Relaxed structures from a DFT study of a vacancy of O at the 180° domain wall on (010) in polar orthorhombic (Pca21) HfO2

They can include metastable forms and reference structures, such as a clean host or a free molecule. Learned potentials proposed many of the starting structures, and made any amorphous part.

The defect with the wall at one place (Hf72O143), relaxed in r2SCAN+rVV10:
215
Lattice="5.0433 5.2312 0 -5.0433 5.2312 0 -0.0006 0.0002 45.3435" pbc="T T T"
Hf 0.072 2.529 1.21
Hf -2.451 5.325 1.21
Hf 2.592 5.325 1.21
Hf 0.072 7.761 1.21
O 1.793 1.891 2.231
O -0.729 5.962 2.231
O 4.315 5.962 2.231
O 1.793 7.122 2.232
O -0.803 3.38 2.818
O -3.325 4.472 2.819
O 1.719 4.472 2.819
O -0.803 8.611 2.819
Hf -2.527 2.768 3.878
Hf 2.516 2.768 3.878
Hf -0.006 5.084 3.877
Hf -0.006 10.315 3.877
O -1.25 1.42 4.867
O -3.771 6.431 4.867
O 1.272 6.431 4.867
O -1.25 6.651 4.867
O 1.271 3.824 5.237
O -1.25 4.027 5.236
O 3.793 4.027 5.237
O 1.271 9.055 5.236
Hf 0.01 2.455 6.227
Hf -2.512 5.394 6.228
Hf 2.531 5.394 6.228
Hf 0.01 7.687 6.227
O 1.823 1.919 7.217
O -0.698 5.93 7.218
O 4.345 5.93 7.218
O 1.823 7.15 7.218
O -0.699 3.315 7.916
O -3.22 4.534 7.916
O 1.823 4.534 7.917
O -0.699 8.546 7.916
Hf -2.511 2.778 8.908
Hf 2.532 2.778 8.908
Hf 0.011 5.07 8.908
Hf 0.011 10.301 8.908
O -1.248 1.409 9.897
O -3.77 6.439 9.897
O 1.274 6.439 9.898
O -1.248 6.64 9.897
O 1.274 3.815 10.267
O -1.248 4.032 10.267
O 3.795 4.032 10.267
O 1.274 9.046 10.267
Hf -0.001 2.465 11.257
Hf -2.523 5.381 11.258
Hf 2.52 5.381 11.258
Hf -0.001 7.696 11.257
O 1.727 1.856 12.313
O -0.794 5.99 12.313
O 4.249 5.99 12.313
O 1.727 7.087 12.313
O -0.722 3.342 12.903
O -3.243 4.504 12.904
O 1.8 4.503 12.903
O -0.722 8.573 12.903
Hf -2.443 2.704 13.926
Hf 2.6 2.704 13.926
Hf 0.077 5.139 13.926
Hf 0.077 10.371 13.926
O -1.258 1.463 15.14
O 1.262 3.679 15.141
O -1.259 4.161 15.142
O 3.784 4.161 15.142
O -3.78 6.377 15.143
O 1.264 6.377 15.143
O -1.258 6.695 15.14
O 1.262 8.911 15.141
Hf -0.074 2.701 16.359
Hf -2.597 5.136 16.359
Hf 2.447 5.136 16.359
Hf -0.074 7.933 16.359
O -1.797 3.336 17.379
O -4.319 4.499 17.379
O 0.724 4.499 17.379
O -1.798 8.567 17.378
O 0.799 1.851 17.971
O -1.723 5.985 17.971
O 3.321 5.985 17.971
O 0.799 7.082 17.971
Hf 0.007 0.145 19.028
Hf 0.007 5.377 19.028
Hf -2.514 7.69 19.027
Hf 2.529 7.689 19.027
O 1.253 3.81 20.014
O -1.268 4.023 20.015
O 3.775 4.024 20.013
O 1.253 9.041 20.013
O -1.267 1.399 20.387
O -3.789 6.435 20.388
O 1.255 6.434 20.387
O -1.267 6.63 20.387
Hf -0.006 2.773 21.376
Hf -2.528 5.061 21.376
Hf 2.516 5.061 21.375
Hf -0.006 8.003 21.375
O -1.828 3.3 22.36
O -4.351 4.533 22.357
O 0.696 4.531 22.36
O -1.828 8.53 22.357
O 0.701 1.916 23.073
O -1.822 5.917 23.07
O 3.224 5.916 23.071
O 0.704 7.144 23.07
Hf 0.007 0.161 24.059
Hf 0.006 5.393 24.059
Hf -2.517 7.675 24.059
Hf 2.527 7.668 24.059
O 1.262 3.833 25.031
O -1.253 3.995 25.027
O 3.787 4.003 25.018
O 1.265 9.062 25.016
O -1.256 1.383 25.43
O 1.263 6.447 25.432
O -3.779 6.453 25.434
O -1.257 6.615 25.416
Hf 0.006 2.774 26.396
Hf -2.517 5.05 26.387
Hf 2.531 5.054 26.399
Hf -0.001 8.011 26.393
O -1.827 3.297 27.375
O -4.349 4.539 27.357
O 0.697 4.527 27.391
O -1.842 8.517 27.354
O 0.676 1.917 28.125
O -1.81 5.919 28.077
O 3.195 5.917 28.103
O 0.686 7.161 28.104
Hf 0.039 0.151 29.087
Hf -0.005 5.397 29.066
Hf -2.542 7.66 29.072
Hf 2.539 7.66 29.074
O -1.272 4.017 30.031
O 3.775 3.997 30.035
O 1.258 9.076 30.032
O 1.254 3.796 30.068
O -1.2 1.377 30.446
O 1.257 6.449 30.445
O -1.328 6.623 30.465
Hf -0.029 2.816 31.422
Hf -2.552 5.094 31.377
Hf 2.529 5.053 31.405
Hf -0.013 8.028 31.4
O -4.392 4.579 32.349
O -1.878 3.31 32.368
O 0.687 4.561 32.396
O -1.828 8.55 32.399
O 0.702 1.921 33.077
O -1.85 5.922 33.108
O 3.196 5.935 33.105
O 0.664 7.182 33.113
Hf -0.018 0.176 34.082
Hf -0.018 5.413 34.087
Hf -2.53 7.679 34.089
Hf 2.503 7.688 34.085
O -1.277 4.015 35.049
O 1.242 9.084 35.044
O 1.245 3.843 35.051
O 3.767 4.017 35.056
O -1.274 1.401 35.449
O -3.8 6.462 35.448
O 1.246 6.465 35.455
O -1.277 6.632 35.462
Hf -0.013 2.791 36.42
Hf -2.535 5.072 36.42
Hf 2.508 5.071 36.42
Hf -0.012 8.026 36.422
O -1.839 3.317 37.404
O -4.358 4.546 37.406
O 0.684 4.546 37.407
O -1.836 8.549 37.41
O 0.68 1.931 38.118
O -1.844 5.93 38.12
O 3.202 5.932 38.117
O 0.678 7.163 38.12
Hf -0.02 0.172 39.104
Hf -0.02 5.402 39.104
Hf -2.541 7.69 39.104
Hf 2.502 7.69 39.103
O 1.241 3.833 40.09
O -1.281 4.027 40.09
O 3.763 4.028 40.091
O 1.241 9.065 40.09
O -1.282 1.421 40.463
O -3.804 6.44 40.464
O 1.24 6.44 40.464
O -1.281 6.652 40.464
Hf -0.006 2.773 41.452
Hf -2.528 5.087 41.451
Hf 2.515 5.087 41.451
Hf -0.006 8.005 41.451
O -1.741 3.379 42.504
O -4.262 4.481 42.504
O 0.781 4.481 42.504
O -1.741 8.61 42.504
O 0.713 1.897 43.099
O -1.808 5.962 43.099
O 3.235 5.963 43.099
O 0.713 7.129 43.099
Hf -0.084 0.096 44.12
Hf 2.438 2.53 44.12
Hf -0.084 5.328 44.12
Hf 2.438 7.761 44.12
O -1.268 1.554 45.337
O 1.252 3.769 45.335
O -1.269 4.087 45.333
O 3.774 4.087 45.334
O -3.789 6.302 45.336
O 1.255 6.303 45.336
O -1.267 6.785 45.337
O 1.253 9 45.335

The defect with the wall at one place (Hf72O143), relaxed in r2SCAN+rVV10:
215
Lattice="5.0433 5.2312 0 -5.0433 5.2312 0 -0.0006 0.0002 45.3435" pbc="T T T"
O -1.304 1.552 0.006
O 1.219 3.767 0.006
O -1.302 4.085 0.01
O 3.741 4.085 0.01
O -3.826 6.3 0.008
O 1.217 6.301 0.008
O -1.304 6.783 0.006
O 1.219 8.998 0.006
Hf 0.034 2.529 1.223
Hf -2.486 5.326 1.224
Hf 2.557 5.326 1.224
Hf 0.034 7.761 1.223
O 1.759 1.896 2.244
O -0.763 5.963 2.245
O 4.28 5.963 2.245
O 1.759 7.127 2.244
O -0.834 3.381 2.837
O -3.357 4.478 2.837
O 1.687 4.478 2.837
O -0.834 8.611 2.837
Hf -2.564 2.773 3.892
Hf 2.48 2.773 3.892
Hf -0.042 5.086 3.893
Hf -0.042 10.317 3.893
O -1.287 1.421 4.879
O -3.808 6.438 4.88
O 1.234 6.439 4.88
O -1.287 6.652 4.881
O 1.235 3.832 5.253
O -1.288 4.028 5.253
O 3.756 4.027 5.254
O 1.234 9.063 5.253
Hf -0.026 2.458 6.24
Hf -2.547 5.402 6.24
Hf 2.496 5.402 6.24
Hf -0.026 7.69 6.241
O 1.796 1.931 7.225
O -0.725 5.931 7.226
O 4.32 5.929 7.223
O 1.798 7.163 7.223
O -0.732 3.317 7.935
O -3.254 4.546 7.938
O 1.792 4.546 7.937
O -0.728 8.547 7.939
Hf -2.556 2.794 8.922
Hf 2.489 2.791 8.924
Hf -0.032 5.07 8.924
Hf -0.033 10.303 8.924
O -1.291 1.4 9.882
O -3.811 6.462 9.895
O 1.23 6.466 9.888
O -1.294 6.631 9.893
O 1.23 3.844 10.293
O -1.292 4.016 10.289
O 3.752 4.013 10.295
O 1.233 9.085 10.3
Hf -0.038 2.448 11.255
Hf -2.55 5.407 11.261
Hf 2.493 5.413 11.256
Hf -0.027 7.688 11.259
O -0.719 5.934 12.238
O 4.326 5.922 12.235
O 1.813 7.182 12.23
O 1.775 1.921 12.265
O -0.737 3.319 12.945
O 1.79 4.561 12.948
O -3.217 4.58 12.995
O -0.688 8.541 12.976
Hf -2.554 2.796 13.943
Hf 2.505 2.815 13.921
Hf -0.052 5.053 13.939
Hf -0.014 10.325 13.965
O -1.238 1.392 14.878
O 1.221 6.449 14.898
O -1.365 6.609 14.897
O 1.222 3.797 15.276
O -1.298 3.997 15.307
O 3.749 4.017 15.311
O 1.219 9.076 15.31
Hf -0.024 2.428 16.27
Hf -2.606 5.382 16.256
Hf 2.484 5.397 16.277
Hf -0.061 7.661 16.269
O 1.802 1.917 17.217
O -0.719 5.917 17.24
O 1.792 7.161 17.238
O 4.287 5.918 17.264
O -0.723 3.285 17.988
O -3.261 4.539 17.984
O 1.781 4.529 17.954
O -0.739 8.528 17.967
Hf -2.567 2.779 18.95
Hf 2.471 2.773 18.947
Hf -0.055 5.054 18.943
Hf -0.05 10.281 18.956
O -1.31 1.382 19.924
O 1.213 6.447 19.911
O -3.831 6.452 19.908
O -1.311 6.614 19.913
O 1.214 3.832 20.313
O -1.311 4.002 20.324
O 3.73 3.995 20.315
O 1.211 9.063 20.326
Hf -0.05 2.443 21.283
Hf -2.574 5.392 21.284
Hf 2.47 5.392 21.283
Hf -0.051 7.667 21.283
O 1.775 1.916 22.269
O -0.748 5.916 22.271
O 4.298 5.915 22.271
O 1.773 7.144 22.272
O -0.739 3.298 22.985
O -3.259 4.533 22.986
O 1.781 4.531 22.983
O -0.739 8.531 22.982
Hf -2.562 2.771 23.967
Hf 2.482 2.772 23.966
Hf -0.04 5.06 23.967
Hf -0.04 10.291 23.967
O -1.301 1.399 24.955
O -3.822 6.434 24.955
O 1.221 6.433 24.956
O -1.301 6.63 24.955
O 1.222 3.809 25.328
O -1.3 4.023 25.329
O 3.744 4.023 25.327
O 1.222 9.04 25.329
Hf -0.054 2.457 26.315
Hf -2.576 5.376 26.314
Hf 2.468 5.375 26.315
Hf -0.054 7.688 26.315
O 1.675 1.849 27.372
O -0.847 5.984 27.372
O 4.196 5.984 27.372
O 1.675 7.08 27.372
O -0.771 3.335 27.964
O -3.293 4.498 27.963
O 1.75 4.498 27.963
O -0.772 8.567 27.963
Hf -2.495 2.7 28.984
Hf 2.548 2.7 28.984
Hf 0.027 5.135 28.983
Hf 0.028 10.367 28.984
O -1.311 1.462 30.202
O 1.212 3.677 30.202
O -1.31 4.16 30.201
O 3.733 4.16 30.2
O -3.833 6.375 30.201
O 1.211 6.375 30.201
O -1.311 6.694 30.202
O 1.212 8.909 30.201
Hf -0.126 2.702 31.417
Hf -2.647 5.137 31.417
Hf 2.396 5.137 31.417
Hf -0.126 7.933 31.417
O -1.847 3.34 32.44
O 3.196 3.34 32.44
O 0.674 4.501 32.439
O 0.674 9.732 32.439
O 0.748 1.852 33.029
O -1.774 5.988 33.029
O 3.269 5.988 33.029
O 0.748 7.084 33.029
Hf -0.047 0.148 34.085
Hf -0.047 5.379 34.085
Hf -2.568 7.694 34.086
Hf 2.475 7.694 34.086
O 1.199 3.812 35.076
O -1.322 4.03 35.076
O 3.721 4.03 35.076
O 1.199 9.044 35.076
O -1.322 1.406 35.445
O -3.844 6.436 35.445
O 1.199 6.436 35.446
O -1.322 6.638 35.445
Hf -0.06 2.775 36.435
Hf -2.581 5.068 36.435
Hf 2.462 5.068 36.435
Hf -0.06 8.007 36.435
O -1.871 3.313 37.427
O 3.172 3.313 37.427
O 0.65 4.531 37.426
O 0.65 9.762 37.426
O 0.65 1.916 38.125
O -1.871 5.928 38.125
O 3.172 5.928 38.125
O 0.65 7.147 38.125
Hf -0.058 0.161 39.115
Hf -0.058 5.392 39.115
Hf -2.58 7.684 39.116
Hf 2.463 7.684 39.116
O 1.202 3.822 40.106
O -1.32 4.023 40.106
O 3.724 4.023 40.106
O 1.202 9.053 40.106
O -1.321 1.416 40.476
O -3.843 6.429 40.476
O 1.201 6.429 40.476
O -1.321 6.647 40.476
Hf -0.044 2.766 41.465
Hf -2.565 5.081 41.466
Hf 2.478 5.081 41.466
Hf -0.044 7.997 41.465
O -1.771 3.376 42.523
O -4.293 4.471 42.523
O 0.75 4.471 42.523
O -1.771 8.607 42.523
O 0.678 1.889 43.112
O -1.844 5.958 43.113
O 3.199 5.958 43.113
O 0.678 7.12 43.112
Hf 2.4 2.527 44.133
Hf -0.12 5.323 44.134
Hf 4.923 5.323 44.134
Hf 2.4 7.758 44.133

The defect with the wall at one place (Hf72O143), relaxed in r2SCAN+rVV10:
215
Lattice="5.0433 5.2312 0 -5.0433 5.2312 0 -0.0006 0.0002 45.3435" pbc="T T T"
O -1.263 1.549 -0.004
Hf 0.076 2.524 1.212
Hf -2.446 5.321 1.212
Hf 2.597 5.321 1.212
Hf 0.076 7.756 1.212
O 1.798 1.887 2.233
O -0.723 5.957 2.233
O 4.32 5.957 2.233
O 1.798 7.118 2.233
O -0.796 3.374 2.823
O -3.317 4.469 2.823
O 1.726 4.47 2.823
O -0.796 8.606 2.823
Hf -2.523 2.764 3.88
Hf 2.521 2.764 3.88
Hf -0.001 5.079 3.88
Hf -0.001 10.31 3.88
O -1.246 1.415 4.87
O -3.767 6.428 4.87
O 1.276 6.428 4.87
O -1.246 6.646 4.87
O 1.275 3.821 5.239
O -1.246 4.022 5.239
O 3.797 4.022 5.239
O 1.275 9.052 5.239
Hf 0.014 2.451 6.23
Hf -2.508 5.391 6.23
Hf 2.535 5.391 6.23
Hf 0.014 7.683 6.23
O 1.826 1.915 7.221
O -0.695 5.927 7.221
O 4.348 5.927 7.221
O 1.827 7.146 7.221
O -0.694 3.311 7.919
O -3.216 4.53 7.92
O 1.827 4.53 7.919
O -0.695 8.543 7.919
Hf -2.506 2.774 8.911
Hf 2.537 2.775 8.91
Hf 0.015 5.067 8.91
Hf 0.016 10.298 8.911
O -1.244 1.406 9.902
O -3.765 6.436 9.902
O 1.279 6.435 9.9
O -1.244 6.637 9.898
O 1.279 3.812 10.272
O -1.243 4.029 10.27
O 3.8 4.029 10.269
O 1.279 9.043 10.271
Hf 0.002 2.462 11.261
Hf -2.517 5.378 11.261
Hf 2.524 5.378 11.261
Hf 0.002 7.692 11.258
O 1.729 1.851 12.321
O -0.786 5.985 12.312
O 4.251 5.99 12.32
O 1.729 7.084 12.318
O -0.718 3.34 12.908
O -3.235 4.502 12.909
O 1.803 4.503 12.909
O -0.72 8.574 12.901
Hf -2.437 2.696 13.928
Hf 2.605 2.706 13.927
Hf 0.079 5.139 13.933
Hf 0.086 10.366 13.928
O -1.257 1.458 15.147
O 1.262 3.676 15.146
O 3.792 4.158 15.141
O -1.253 6.687 15.122
O 1.265 8.9 15.138
O -1.251 4.151 15.151
O -3.782 6.375 15.163
O 1.263 6.368 15.16
Hf -0.067 2.691 16.361
Hf -2.594 5.123 16.359
Hf 2.461 5.128 16.369
Hf -0.076 7.922 16.361
O -1.793 3.331 17.385
O -4.318 4.496 17.369
O 0.736 4.483 17.401
O -1.815 8.545 17.357
O -1.696 5.991 17.946
O 0.773 1.847 18.008
O 3.309 5.981 17.982
O 0.797 7.086 17.983
Hf 0.046 0.13 19.043
Hf 0 5.373 19.016
Hf -2.54 7.676 19.022
Hf 2.545 7.674 19.026
O 1.244 3.761 20.045
O -1.283 4.038 20.006
O 3.765 4.017 20.008
O 1.248 9.044 20.009
O -1.207 1.389 20.388
O 1.248 6.427 20.387
O -1.338 6.634 20.409
Hf -2.561 5.099 21.34
Hf -0.046 2.808 21.396
Hf 2.518 5.053 21.372
Hf -0.023 8.017 21.366
O -1.881 3.31 22.337
O -4.392 4.574 22.317
O 0.687 4.555 22.366
O -1.828 8.551 22.368
O 0.708 1.913 23.038
O -1.842 5.926 23.065
O 3.205 5.937 23.062
O 0.673 7.173 23.07
Hf -0.017 0.171 24.045
Hf 2.502 7.686 24.049
Hf -0.017 5.41 24.052
Hf -2.529 7.677 24.053
O 1.245 3.841 25.014
O -1.277 4.012 25.012
O 3.767 4.013 25.018
O 1.242 9.081 25.008
O -1.275 1.396 25.414
O -3.801 6.46 25.414
O 1.245 6.463 25.42
O -1.277 6.628 25.426
Hf -0.014 2.789 26.383
Hf -2.536 5.067 26.383
Hf 2.507 5.066 26.383
Hf -0.013 8.024 26.385
O -1.849 3.307 27.361
O -4.367 4.549 27.363
O 0.674 4.549 27.363
O -1.846 8.54 27.366
O 0.677 1.933 28.087
O -1.847 5.922 28.089
O 3.199 5.924 28.087
O 0.675 7.165 28.089
Hf -0.012 0.175 29.069
Hf -0.012 5.406 29.068
Hf -2.533 7.681 29.069
Hf 2.51 7.681 29.068
O 1.248 3.845 30.032
O -1.273 4.01 30.032
O 3.77 4.01 30.032
O 1.248 9.076 30.032
O -1.273 1.395 30.438
O -3.795 6.46 30.438
O 1.249 6.461 30.438
O -1.273 6.626 30.439
Hf -0.011 2.79 31.402
Hf -2.532 5.065 31.402
Hf 2.511 5.065 31.402
Hf -0.01 8.021 31.402
O -1.843 3.307 32.383
O -4.365 4.548 32.383
O 0.678 4.548 32.383
O -1.843 8.538 32.383
O 0.678 1.932 33.107
O -1.843 5.922 33.107
O 3.2 5.922 33.106
O 0.678 7.163 33.107
Hf -0.01 0.173 34.087
Hf -0.011 5.405 34.087
Hf -2.532 7.681 34.087
Hf 2.511 7.681 34.087
O 1.25 3.843 35.053
O -1.272 4.011 35.053
O 3.771 4.011 35.053
O 1.25 9.074 35.053
O -1.272 1.395 35.456
O -3.794 6.458 35.456
O 1.25 6.458 35.456
O -1.272 6.627 35.456
Hf -0.008 2.787 36.422
Hf -2.53 5.066 36.422
Hf 2.513 5.066 36.422
Hf -0.008 8.018 36.422
O -1.833 3.312 37.409
O -4.354 4.541 37.409
O 0.689 4.541 37.409
O -1.833 8.543 37.409
O 0.682 1.927 38.121
O -1.839 5.925 38.121
O 3.204 5.925 38.121
O 0.682 7.158 38.121
Hf -0.017 0.166 39.105
Hf -0.017 5.397 39.105
Hf -2.538 7.685 39.105
Hf 2.505 7.685 39.105
O 1.244 3.827 40.093
O -1.277 4.024 40.092
O 3.766 4.024 40.093
O 1.244 9.058 40.092
O -1.278 1.417 40.466
O -3.8 6.434 40.466
O 1.244 6.434 40.466
O -1.278 6.648 40.466
Hf -0.001 2.769 41.453
Hf -2.523 5.082 41.453
Hf 2.52 5.082 41.453
Hf -0.001 8 41.453
O -1.731 3.376 42.509
O -4.252 4.474 42.509
O 0.791 4.474 42.509
O -1.73 8.608 42.509
O 0.718 1.891 43.101
O -1.803 5.958 43.101
O 3.24 5.958 43.101
O 0.718 7.122 43.101
Hf -0.08 0.091 44.122
Hf -0.08 5.322 44.122
Hf -2.601 7.757 44.122
Hf 2.442 7.757 44.122
O 1.259 3.764 45.339
O -1.263 4.083 45.337
O 3.78 4.083 45.338
O -3.785 6.298 45.338
O 1.259 6.298 45.338
O -1.263 6.78 45.339
O 1.259 8.995 45.339

The defect with the wall at one place (Hf72O143), relaxed in r2SCAN+rVV10:
215
Lattice="5.0433 5.2312 0 -5.0433 5.2312 0 -0.0006 0.0002 45.3435" pbc="T T T"
Hf 0.079 2.525 1.21
Hf -2.443 5.322 1.21
Hf 2.601 5.322 1.21
Hf 0.079 7.756 1.21
O 1.804 1.891 2.23
O -0.718 5.957 2.231
O 4.325 5.957 2.231
O 1.804 7.122 2.23
O -0.79 3.375 2.823
O -3.312 4.473 2.823
O 1.731 4.473 2.823
O -0.79 8.607 2.823
Hf -2.519 2.767 3.878
Hf 2.524 2.767 3.878
Hf 0.002 5.081 3.878
Hf 0.002 10.312 3.878
O -1.242 1.415 4.864
O -3.764 6.432 4.864
O 1.279 6.433 4.864
O -1.242 6.647 4.864
O 1.279 3.826 5.238
O -1.243 4.022 5.238
O 3.8 4.022 5.238
O 1.279 9.057 5.238
Hf 0.019 2.452 6.225
Hf -2.503 5.396 6.225
Hf 2.541 5.396 6.225
Hf 0.019 7.683 6.225
O 1.842 1.925 7.208
O -0.68 5.924 7.209
O 4.363 5.923 7.209
O 1.841 7.155 7.209
O -0.685 3.31 7.92
O -3.207 4.538 7.92
O 1.837 4.538 7.92
O -0.685 8.541 7.92
Hf -2.509 2.784 8.907
Hf 2.535 2.784 8.907
Hf 0.013 5.064 8.907
Hf 0.013 10.295 8.907
O -1.245 1.394 9.874
O -3.766 6.454 9.873
O 1.277 6.454 9.875
O -1.244 6.625 9.874
O 1.277 3.839 10.275
O -1.245 4.01 10.275
O 3.799 4.009 10.275
O 1.277 9.069 10.275
Hf 0.015 2.448 11.242
Hf -2.507 5.401 11.241
Hf 2.537 5.399 11.242
Hf 0.014 7.679 11.242
O 1.842 1.925 12.227
O -0.684 5.926 12.232
O 4.364 5.923 12.225
O 1.839 7.153 12.229
O -0.675 3.309 12.94
O -3.199 4.54 12.938
O 1.849 4.54 12.943
O -0.674 8.537 12.943
Hf -2.499 2.784 13.922
Hf 2.547 2.777 13.927
Hf 0.026 5.069 13.927
Hf 0.023 10.297 13.922
O -1.24 1.401 14.896
O -3.758 6.442 14.901
O 1.285 6.446 14.916
O -1.233 6.638 14.924
O 1.287 3.821 15.285
O -1.236 4.033 15.282
O 3.809 4.025 15.291
O 1.286 9.052 15.287
Hf 0.007 2.456 16.259
Hf -2.515 5.385 16.275
Hf 2.541 5.388 16.267
Hf 0.015 7.702 16.277
O 1.736 1.867 17.311
O 4.28 5.982 17.302
O 1.753 7.09 17.324
O -0.793 6.01 17.361
O -0.716 3.356 17.895
O -3.225 4.52 17.924
O 1.822 4.505 17.924
O -0.672 8.566 17.947
Hf -2.441 2.74 18.928
Hf 0.105 5.103 18.919
Hf -2.414 7.934 18.919
Hf -4.968 5.176 18.974
O -1.159 1.477 20.058
O -1.254 4.176 20.148
O 1.257 3.596 20.157
O 3.768 4.176 20.168
O 1.255 6.372 20.161
O 1.257 8.933 20.157
O -1.371 6.71 20.254
Hf -2.605 5.176 21.343
Hf -0.113 2.699 21.395
Hf 2.41 5.101 21.398
Hf -0.084 7.966 21.386
O -1.852 3.333 22.369
O -4.342 4.514 22.394
O 0.699 4.498 22.395
O -1.808 8.586 22.421
O 0.787 1.86 22.998
O -1.758 5.98 23.012
O 3.314 6.009 22.952
O 0.768 7.085 22.989
Hf -0.011 0.151 24.039
Hf -0.024 5.385 24.049
Hf 2.501 7.7 24.036
Hf -2.533 7.684 24.054
O 1.23 3.817 25.03
O -1.293 4.024 25.025
O 3.754 4.031 25.033
O 1.231 9.048 25.029
O -1.294 1.405 25.39
O -3.812 6.439 25.412
O 1.231 6.442 25.4
O -1.287 6.63 25.419
Hf -0.03 2.775 26.388
Hf -2.549 5.063 26.393
Hf 2.491 5.067 26.388
Hf -0.027 8.013 26.393
O -1.852 3.303 27.371
O -4.371 4.538 27.376
O 0.667 4.538 27.372
O -1.851 8.537 27.375
O 0.676 1.923 28.088
O -1.847 5.92 28.09
O 3.202 5.924 28.083
O 0.679 7.151 28.086
Hf -0.018 0.168 29.074
Hf -0.018 5.397 29.072
Hf -2.54 7.677 29.073
Hf 2.504 7.676 29.073
O 1.241 3.838 30.038
O -1.28 4.005 30.038
O 3.763 4.006 30.038
O 1.241 9.068 30.038
O -1.281 1.39 30.441
O -3.802 6.454 30.442
O 1.242 6.453 30.441
O -1.28 6.621 30.442
Hf -0.018 2.784 31.407
Hf -2.539 5.06 31.407
Hf 2.504 5.06 31.407
Hf -0.017 8.015 31.407
O -1.849 3.302 32.387
O -4.37 4.542 32.388
O 0.673 4.542 32.387
O -1.849 8.533 32.387
O 0.674 1.927 33.111
O -1.848 5.917 33.11
O 3.196 5.917 33.11
O 0.674 7.158 33.11
Hf -0.015 0.168 34.091
Hf -0.015 5.4 34.091
Hf -2.536 7.676 34.091
Hf 2.507 7.676 34.091
O 1.246 3.838 35.056
O -1.276 4.006 35.056
O 3.768 4.006 35.056
O 1.246 9.07 35.056
O -1.276 1.391 35.46
O -3.797 6.453 35.46
O 1.246 6.453 35.46
O -1.276 6.622 35.46
Hf -0.012 2.783 36.425
Hf -2.533 5.062 36.425
Hf 2.51 5.062 36.425
Hf -0.012 8.014 36.425
O -1.836 3.308 37.411
O -4.357 4.537 37.411
O 0.686 4.537 37.411
O -1.836 8.539 37.411
O 0.68 1.923 38.124
O -1.842 5.921 38.124
O 3.202 5.921 38.124
O 0.68 7.155 38.124
Hf -0.018 0.163 39.107
Hf -0.018 5.394 39.107
Hf -2.539 7.682 39.107
Hf 2.504 7.682 39.107
O 1.244 3.825 40.094
O -1.278 4.02 40.094
O 3.766 4.02 40.094
O 1.244 9.056 40.094
O -1.278 1.414 40.468
O -3.8 6.431 40.468
O 1.243 6.431 40.468
O -1.278 6.645 40.468
Hf -0.001 2.766 41.454
Hf -2.523 5.08 41.454
Hf 2.52 5.079 41.454
Hf -0.001 7.997 41.454
O -1.73 3.374 42.509
O -4.252 4.471 42.509
O 0.792 4.471 42.509
O -1.73 8.606 42.51
O 0.719 1.889 43.101
O -1.802 5.956 43.102
O 3.241 5.956 43.102
O 0.719 7.121 43.101
Hf -0.078 0.09 44.122
Hf -0.077 5.322 44.122
Hf -2.6 7.756 44.122
Hf 2.443 7.756 44.122
O -1.261 1.549 45.338
O 1.261 3.765 45.337
O -1.26 4.082 45.338
O 3.783 4.082 45.338
O -3.783 6.298 45.338
O 1.261 6.298 45.338
O -1.261 6.78 45.338
O 1.261 8.996 45.338
